Relaxed point defects in CaYPt2 (P4/mmm)

Each is one defect in a periodic cell, named by the atoms that it adds and removes. Nearby atoms may have rearranged, and its site needn't be the most stable one. Unless it was free, the lattice is the bulk crystal's, which may come from another functional.

One interstitial H atom (Ca8HPt16Y8), relaxed in r2SCAN with the lattice free:
33
Lattice="-6.9477 -6.9477 0 -6.9477 6.9477 0 6.9478 0 -7.031" pbc="T T T"
Pt -1.755 -5.228 -5.169
Pt -5.226 -1.756 -5.169
Pt -1.752 -1.754 -5.176
Pt 1.722 -1.752 -5.169
Pt -1.75 1.72 -5.169
Pt 1.722 1.72 -5.182
Pt -1.752 5.194 -5.176
Pt -5.226 1.72 -5.11
Y -3.487 -3.489 -3.534
Y -0.017 -3.489 -3.535
Y -6.965 -0.019 -3.535
Y -3.487 -0.019 -3.535
Y -0.017 -0.019 -3.534
Y 3.46 -0.019 -3.534
Y -3.487 3.459 -3.535
Y -0.017 3.459 -3.534
Pt -5.226 -5.228 -1.958
Pt -8.7 -1.754 -1.893
Pt -5.226 -1.752 -1.9
Pt -1.752 -1.754 -1.893
Pt -8.698 1.72 -1.9
Pt -5.226 1.72 -1.887
Pt -1.755 1.72 -1.9
Pt -5.226 5.191 -1.9
Ca -6.942 -3.512 -0.019
Ca -3.51 -3.512 -0.019
Ca -10.458 0.004 -0.019
Ca -6.986 -0.04 -0.019
Ca -3.466 -0.04 -0.019
Ca 0.006 0.004 -0.019
H -5.226 1.72 -0.019
Ca -6.986 3.48 -0.019
Ca -3.466 3.48 -0.019
